Relaxed structures: Fm-3m Al(110) on R-3m RbNdSe2(10-14)

11 cells of Al(110) on 3 of RbNdSe2(10-14), with [3-3-2] along [20-2-1]; the film is strained by +0.5% and −1.2% in the plane and +0.7% along its normal. The learned potential PET-MAD placed the film on the substrate, for up to three pairs of terminations. DFT then relaxed up to 6 Å on each side of the interface, with the rest of the substrate held and the rest of the film rigid, and the same atoms of each slab alone.

The interface (Al99Nd18Rb18Se36), relaxed in r2SCAN+rVV10:
171
Lattice="0 9.3783 0 -13.0316 0 0 0 0 44.8" pbc="T T F"
Se -13.029 1.818 7.125
Se -8.685 1.818 7.125
Se -4.341 1.818 7.125
Rb -10.854 8.514 7.166
Rb -6.51 8.514 7.166
Rb -2.166 8.514 7.166
Nd -10.86 3.738 7.502
Nd -6.516 3.738 7.502
Nd -2.172 3.738 7.502
Se -8.688 5.84 7.508
Se -4.344 5.84 7.508
Se 0 5.84 7.508
Se -10.86 3.883 10.417
Se -6.516 3.883 10.417
Se -2.172 3.883 10.417
Rb -13.03 1.235 10.524
Rb -8.686 1.235 10.524
Rb -4.342 1.235 10.524
Nd -8.689 5.985 10.509
Nd -4.345 5.985 10.509
Nd -0.001 5.985 10.509
Se -10.862 8.018 10.705
Se -6.519 8.018 10.705
Se -2.175 8.018 10.705
Se -8.688 6 13.567
Se -4.344 6 13.567
Se 0 6 13.567
Rb -10.86 3.342 13.765
Rb -6.516 3.342 13.765
Rb -2.172 3.342 13.765
Nd -10.86 8.031 13.765
Nd -6.516 8.031 13.765
Nd -2.172 8.031 13.765
Se -8.688 0.685 13.963
Se -4.344 0.685 13.963
Se 0 0.685 13.963
Se -10.86 8.011 16.745
Se -6.516 8.011 16.745
Se -2.172 8.011 16.745
Nd -8.688 0.665 16.943
Nd -4.344 0.665 16.943
Nd 0 0.665 16.943
Rb -8.688 5.354 16.943
Rb -4.344 5.354 16.943
Rb 0 5.354 16.943
Se -10.86 2.697 17.141
Se -6.516 2.697 17.141
Se -2.172 2.697 17.141
Se -8.699 0.679 19.935
Se -4.354 0.682 19.933
Se -0.017 0.676 19.943
Nd -10.875 2.7 20.12
Nd -6.519 2.716 20.13
Nd -2.198 2.721 20.131
Rb -10.869 7.414 20.187
Rb -6.526 7.423 20.186
Rb -2.196 7.419 20.184
Se -8.704 4.758 20.323
Se -0.018 4.769 20.345
Se -4.367 4.774 20.391
Se -10.888 2.684 23.07
Se -6.55 2.702 23.077
Se -2.212 2.69 23.071
Rb -8.852 0.054 23.334
Rb -4.457 0.096 23.341
Nd -0.019 4.618 23.287
Nd -8.686 4.666 23.26
Rb -0.115 0.056 23.375
Nd -4.37 4.646 23.383
Se -10.861 6.614 23.748
Se -2.192 6.727 23.668
Se -6.61 6.828 23.683
Al -10.241 6.163 26.219
Al -1.918 6.937 26.166
Al -6.634 7.726 26.171
Al -12.469 1.908 26.449
Al -4.197 2.69 26.37
Al -8.949 3.547 26.388
Al -2.993 0.173 26.492
Al -7.717 1.007 26.461
Al -0.663 4.382 26.471
Al -5.418 5.201 26.468
Al -11.325 8.758 26.498
Al -5.395 0.538 27.736
Al -7.804 5.716 27.696
Al -12.55 6.581 27.694
Al -4.249 7.389 27.661
Al -8.948 8.233 27.674
Al -0.673 9.093 27.742
Al -10.113 1.456 27.795
Al -1.838 2.284 27.799
Al -6.571 3.119 27.79
Al -11.293 4.042 27.765
Al -3.018 4.859 27.751
Al -3.038 0.134 29.213
Al -7.762 0.978 29.203
Al -12.499 1.866 29.214
Al -4.212 2.707 29.185
Al -8.936 3.6 29.181
Al -0.642 4.442 29.206
Al -5.396 5.272 29.204
Al -10.137 6.154 29.176
Al -1.859 6.991 29.169
Al -6.589 7.833 29.158
Al -11.316 8.7 29.22
Al -5.396 0.583 30.622
Al -10.126 1.452 30.63
Al -1.843 2.298 30.628
Al -6.575 3.144 30.625
Al -11.31 4.011 30.621
Al -3.026 4.851 30.62
Al -7.76 5.705 30.616
Al -12.503 6.564 30.617
Al -4.213 7.409 30.619
Al -8.945 8.272 30.623
Al -0.659 9.12 30.628
Al -3.022 0.169 32.074
Al -7.76 1.021 32.074
Al -12.499 1.874 32.074
Al -4.206 2.726 32.074
Al -8.945 3.579 32.074
Al -0.652 4.431 32.074
Al -5.391 5.284 32.074
Al -10.13 6.137 32.074
Al -1.837 6.989 32.074
Al -6.576 7.842 32.074
Al -11.314 8.694 32.074
Al -5.392 0.592 33.516
Al -10.131 1.445 33.516
Al -1.838 2.297 33.516
Al -6.577 3.15 33.516
Al -11.315 4.003 33.516
Al -3.022 4.855 33.516
Al -7.761 5.708 33.516
Al -12.5 6.56 33.516
Al -4.207 7.413 33.516
Al -8.946 8.265 33.516
Al -0.653 9.118 33.516
Al -3.021 0.164 34.896
Al -7.759 1.016 34.896
Al -12.498 1.869 34.896
Al -4.205 2.721 34.896
Al -8.944 3.574 34.896
Al -0.651 4.427 34.896
Al -5.39 5.279 34.896
Al -10.129 6.132 34.896
Al -1.836 6.984 34.896
Al -6.575 7.837 34.896
Al -11.314 8.69 34.896
Al -5.389 0.586 36.368
Al -10.128 1.439 36.368
Al -1.835 2.291 36.368
Al -6.573 3.144 36.368
Al -11.312 3.997 36.368
Al -3.019 4.849 36.368
Al -7.758 5.702 36.368
Al -12.497 6.554 36.368
Al -4.204 7.407 36.368
Al -8.943 8.259 36.368
Al -0.65 9.112 36.368
Al -3.016 0.158 37.7
Al -7.755 1.011 37.7
Al -12.493 1.863 37.7
Al -4.201 2.716 37.7
Al -8.939 3.569 37.7
Al -0.647 4.421 37.7
Al -5.385 5.274 37.7
Al -10.124 6.126 37.7
Al -1.831 6.979 37.7
Al -6.57 7.831 37.7
Al -11.309 8.684 37.7

The strained slab of Fm-3m Al(110) alone (Al99), relaxed in r2SCAN+rVV10:
99
Lattice="0 9.3783 0 -13.0316 0 0 0 0 25.6" pbc="T T F"
Al -3.055 0.173 7.118
Al -7.794 1.026 7.118
Al -12.533 1.879 7.118
Al -4.24 2.731 7.118
Al -8.979 3.584 7.118
Al -0.686 4.436 7.119
Al -5.424 5.289 7.118
Al -10.163 6.141 7.118
Al -1.87 6.994 7.119
Al -6.609 7.846 7.118
Al -11.348 8.699 7.118
Al -5.425 0.6 8.472
Al -10.163 1.452 8.472
Al -1.87 2.305 8.472
Al -6.609 3.158 8.472
Al -11.348 4.01 8.472
Al -3.055 4.863 8.472
Al -7.794 5.715 8.472
Al -12.533 6.568 8.472
Al -4.24 7.42 8.472
Al -8.979 8.273 8.472
Al -0.686 9.126 8.472
Al -3.055 0.174 9.911
Al -7.794 1.026 9.911
Al -12.533 1.879 9.911
Al -4.24 2.731 9.911
Al -8.979 3.584 9.911
Al -0.686 4.437 9.911
Al -5.425 5.289 9.911
Al -10.163 6.142 9.911
Al -1.871 6.994 9.911
Al -6.609 7.847 9.911
Al -11.348 8.7 9.911
Al -5.425 0.6 11.34
Al -10.164 1.453 11.34
Al -1.871 2.306 11.34
Al -6.61 3.158 11.34
Al -11.348 4.011 11.34
Al -3.055 4.863 11.34
Al -7.794 5.716 11.34
Al -12.533 6.569 11.34
Al -4.24 7.421 11.34
Al -8.979 8.274 11.34
Al -0.686 9.126 11.34
Al -3.056 0.175 12.792
Al -7.794 1.027 12.792
Al -12.533 1.88 12.792
Al -4.24 2.733 12.792
Al -8.979 3.585 12.792
Al -0.686 4.438 12.792
Al -5.425 5.29 12.792
Al -10.164 6.143 12.792
Al -1.871 6.995 12.792
Al -6.61 7.848 12.792
Al -11.348 8.701 12.792
Al -5.426 0.599 14.234
Al -10.165 1.451 14.234
Al -1.872 2.304 14.234
Al -6.611 3.156 14.234
Al -11.349 4.009 14.234
Al -3.056 4.861 14.234
Al -7.795 5.714 14.234
Al -12.534 6.567 14.234
Al -4.241 7.419 14.234
Al -8.98 8.272 14.234
Al -0.687 9.124 14.234
Al -3.055 0.17 15.614
Al -7.793 1.023 15.614
Al -12.532 1.875 15.614
Al -4.239 2.728 15.614
Al -8.978 3.58 15.614
Al -0.685 4.433 15.614
Al -5.424 5.285 15.614
Al -10.163 6.138 15.614
Al -1.87 6.991 15.614
Al -6.609 7.843 15.614
Al -11.347 8.696 15.614
Al -5.423 0.593 17.086
Al -10.161 1.445 17.086
Al -1.869 2.298 17.086
Al -6.607 3.15 17.086
Al -11.346 4.003 17.086
Al -3.053 4.855 17.086
Al -7.792 5.708 17.086
Al -12.531 6.561 17.086
Al -4.238 7.413 17.086
Al -8.977 8.266 17.086
Al -0.684 9.118 17.086
Al -3.05 0.165 18.418
Al -7.789 1.017 18.418
Al -12.527 1.87 18.418
Al -4.234 2.722 18.418
Al -8.973 3.575 18.418
Al -0.68 4.427 18.418
Al -5.419 5.28 18.418
Al -10.158 6.133 18.418
Al -1.865 6.985 18.418
Al -6.604 7.838 18.418
Al -11.343 8.69 18.418
